Relaxed structures: ZnN6

In ZnN6, one N atom in 24 (site 5 of 8) was replaced by C, O or P. All runs used one cell of 28 atoms, in which the atoms and the lattice relaxed.

ZnN6 (P1), relaxed in HSE06:
28
Lattice="5.5829 -2.89 -0.1176 2.5138 2.8907 6.4791 -3.0707 -5.7824 6.5976" pbc="T T T"
N 3.672 -1.914 2.087
N 4.048 -1.958 3.181
N 0.263 -1.971 3.368
N 4.425 -1.912 4.275
N 0.071 -1.858 4.471
N -0.155 -1.713 5.657
Zn 4.314 -2.926 5.981
Zn -1.27 -5.817 6.099
N 2.512 -6.046 6.482
N 2.513 -4.922 6.48
N 2.513 -3.702 6.478
N 2.513 -0.264 6.481
N 2.514 0.859 6.479
N 2.514 2.079 6.478
Zn 6.296 -0.036 6.86
Zn 0.712 -2.927 6.978
N 5.182 -1.713 7.302
N -0.402 -4.604 7.42
N 4.955 -1.858 8.487
N -0.628 -4.75 8.606
N 0.602 -1.915 8.684
N 4.762 -1.971 9.591
N -0.822 -4.863 9.709
N 2.776 -4.861 9.847
N 0.979 -1.959 9.778
N 1.355 -1.913 10.872
N 2.584 -4.749 10.951
N 2.358 -4.603 12.137

ZnN6 (started in P1), relaxed in PBEsol (doubtful: it relaxed to a cell whose proportions differ from the given one's by over 8%):
{"group": "C2", "cell": {"a": 11.045, "b": 5.58, "c": 7.108, "beta": 115.37}, "sites": [["N", "2a", 0, 0.1703, 0], ["N", "2b", 0, 0.4289, 0.5], ["N", "2b", 0, 0.6333, 0.5], ["N", "2b", 0, 0.8527, 0.5], ["N", "4c", 0.0833, 0.1799, 0.1711], ["N", "4c", 0.1615, 0.6616, 0], ["N", "4c", 0.1926, 0.6795, 0.1747], ["N", "4c", 0.2232, 0.7041, 0.3604], ["Zn", "4c", 0.1408, 0.9987, 0.4308]]}

ZnN6 (P1), relaxed in r2SCAN+D3(BJ):
28
Lattice="5.4415 -2.7833 -0.1379 2.4207 2.782 6.2468 -3.021 -5.5685 6.3874" pbc="T T T"
N 3.509 -1.735 1.97
N 0.228 -1.86 3.069
N 3.932 -1.787 3.055
N 2.195 -4.642 3.181
N 2.195 0.925 3.18
N 4.354 -1.737 4.141
N 0.04 -1.78 4.186
N -0.188 -1.67 5.376
Zn 4.167 -2.819 5.775
Zn -1.275 -5.603 5.914
N 2.419 -5.996 6.247
N 2.42 -4.863 6.248
N 2.42 -3.643 6.248
N 2.42 -0.429 6.245
N 2.42 0.704 6.246
N 2.42 1.924 6.247
Zn 6.114 -0.036 6.582
Zn 0.673 -2.819 6.722
N 5.028 -1.67 7.12
N -0.414 -4.453 7.259
N 4.802 -1.78 8.31
N -0.64 -4.564 8.449
N 0.489 -1.737 8.356
N 2.649 -4.645 9.317
N 0.911 -1.789 9.441
N 2.461 -4.565 10.434
N 1.333 -1.739 10.527
N 2.232 -4.455 11.624

C substituting for N (site 5 of 8) in ZnN6 (P1), 1 in 24, spin-polarized, relaxed in HSE06:
28
Lattice="5.5735 -2.9085 -0.0714 2.536 2.8461 6.5843 -3.0095 -5.8316 6.7357" pbc="T T T"
N 3.581 -1.727 1.99
N 3.888 -1.997 3.137
N 0.42 -2.082 3.553
C 4.143 -2.193 4.278
N 0.211 -1.942 4.65
N -0.035 -1.761 5.828
Zn 4.377 -2.982 6.087
Zn -1.169 -5.854 6.233
N 2.569 2.06 6.606
N 2.578 -6.109 6.74
N 2.591 -4.985 6.734
N 2.605 -3.767 6.726
N 2.589 -0.282 6.697
N 2.578 0.841 6.654
Zn 6.332 -0.067 6.978
Zn 0.803 -2.96 7.183
N 5.244 -1.764 7.416
N -0.347 -4.625 7.57
N 4.992 -1.937 8.595
N -0.63 -4.765 8.744
N 0.704 -1.98 8.906
N 4.766 -2.087 9.687
N -0.876 -4.872 9.837
N 1.068 -2.042 10.003
N 2.812 -4.993 10.064
N 1.432 -2.012 11.101
N 2.643 -4.867 11.17
N 2.445 -4.71 12.36

C substituting for N (site 5 of 8) in ZnN6 (P1), 1 in 24, spin-polarized, relaxed in PBEsol (doubtful: it relaxed to a cell whose proportions differ from the given one's by over 8%):
28
Lattice="5.5088 -2.8154 -0.0242 2.5546 2.7435 6.5007 -2.9006 -5.608 6.5938" pbc="T T T"
N 3.526 -1.632 1.954
N 3.855 -1.882 3.099
N 0.467 -1.975 3.388
C 4.128 -2.05 4.258
N 0.274 -1.85 4.507
N 0.035 -1.676 5.694
Zn 4.373 -2.833 6.011
Zn -1.081 -5.621 6.122
N 2.605 1.935 6.525
N 2.612 0.712 6.594
N 2.616 -6.022 6.659
N 2.631 -4.88 6.654
N 2.648 -3.658 6.651
N 2.624 -0.426 6.66
Zn 6.35 -0.05 6.9
Zn 0.884 -2.805 7.062
N 5.258 -1.713 7.375
N -0.265 -4.443 7.468
N -0.553 -4.576 8.648
N 4.996 -1.869 8.56
N 0.741 -1.836 8.753
N 4.765 -2.002 9.671
N 2.84 -4.806 9.798
N -0.801 -4.672 9.759
N 1.143 -1.907 9.85
N 2.71 -4.696 10.928
N 1.543 -1.869 10.95
N 2.547 -4.546 12.13

C substituting for N (site 5 of 8) in ZnN6 (P1), 1 in 24, spin-polarized, relaxed in r2SCAN:
28
Lattice="5.4529 -2.8469 -0.1771 2.3527 2.7835 6.3966 -3.0541 -5.671 6.6307" pbc="T T T"
N 3.359 -1.663 1.814
N 3.67 -1.878 2.972
N 0.257 -1.961 3.321
C 3.909 -2.026 4.133
N 0.077 -1.853 4.437
N -0.146 -1.7 5.626
Zn 4.167 -2.889 5.867
Zn -1.218 -5.731 6.116
N 2.422 1.953 6.442
N 2.398 -6.064 6.527
N 2.424 -4.929 6.525
N 2.448 -3.71 6.526
N 2.435 0.733 6.527
N 2.451 -0.397 6.607
Zn 6.108 -0.084 6.693
Zn 0.692 -2.862 6.986
N 5.064 -1.762 7.23
N -0.426 -4.503 7.449
N 4.784 -1.89 8.409
N -0.735 -4.605 8.623
N 0.508 -1.834 8.657
N 4.539 -2.001 9.513
N 2.475 -4.822 9.628
N -1.006 -4.68 9.724
N 0.882 -1.908 9.759
N 2.328 -4.747 10.752
N 1.253 -1.874 10.864
N 2.144 -4.639 11.952

C substituting for N (site 5 of 8) in ZnN6 (P1), 1 in 24, spin-polarized, relaxed in r2SCAN+D3(BJ):
28
Lattice="5.4054 -2.8201 -0.1481 2.3541 2.738 6.3115 -2.9942 -5.6163 6.5366" pbc="T T T"
N 3.313 -1.618 1.791
N 3.643 -1.825 2.946
N 0.286 -1.93 3.213
C 3.9 -1.973 4.101
N 0.109 -1.828 4.33
N -0.112 -1.682 5.519
Zn 4.158 -2.86 5.818
Zn -1.163 -5.69 6.046
N 2.393 -6.057 6.412
N 2.421 -4.922 6.422
N 2.448 -3.705 6.439
N 2.43 1.88 6.361
N 2.455 -0.466 6.538
N 2.44 0.663 6.451
Zn 6.087 -0.104 6.615
Zn 0.711 -2.833 6.889
N 5.047 -1.765 7.2
N -0.407 -4.457 7.388
N 4.763 -1.884 8.378
N 0.518 -1.796 8.55
N -0.713 -4.558 8.561
N 2.536 -4.791 9.442
N 4.517 -1.988 9.482
N 0.925 -1.875 9.639
N -0.98 -4.632 9.663
N 2.379 -4.728 10.565
N 1.33 -1.849 10.733
N 2.181 -4.637 11.763

P substituting for N (site 5 of 8) in ZnN6 (P1), 1 in 24, relaxed in r2SCAN+D3(BJ):
28
Lattice="5.4048 -2.8418 -0.2722 2.3945 3.1175 6.5256 -3.0526 -5.4683 6.3605" pbc="T T T"
N 3.173 -2.022 1.766
N 3.476 -1.679 2.83
N 1.553 1.133 2.93
N 0.139 -1.714 3.176
P 3.764 -0.977 4.225
N 0.029 -1.599 4.298
N -0.108 -1.446 5.502
Zn -1.152 -5.546 5.808
Zn 4.176 -2.688 5.757
N 2.437 -4.739 6.421
N 2.444 -3.521 6.371
N 2.433 -5.873 6.461
N 2.56 2.22 6.566
Zn 6.161 0.135 6.652
Zn 0.701 -2.682 6.829
N 2.589 1.016 6.778
N 2.596 -0.098 6.983
N 5.138 -1.573 7.13
N -0.398 -4.365 7.208
N -0.977 -4.359 8.285
N 4.842 -1.633 8.312
N 0.398 -1.676 8.494
N 2.869 -4.077 9.443
N 4.589 -1.658 9.419
N 0.794 -1.574 9.584
N 2.66 -4.035 10.556
N 1.161 -1.371 10.674
N 2.388 -4.001 11.746
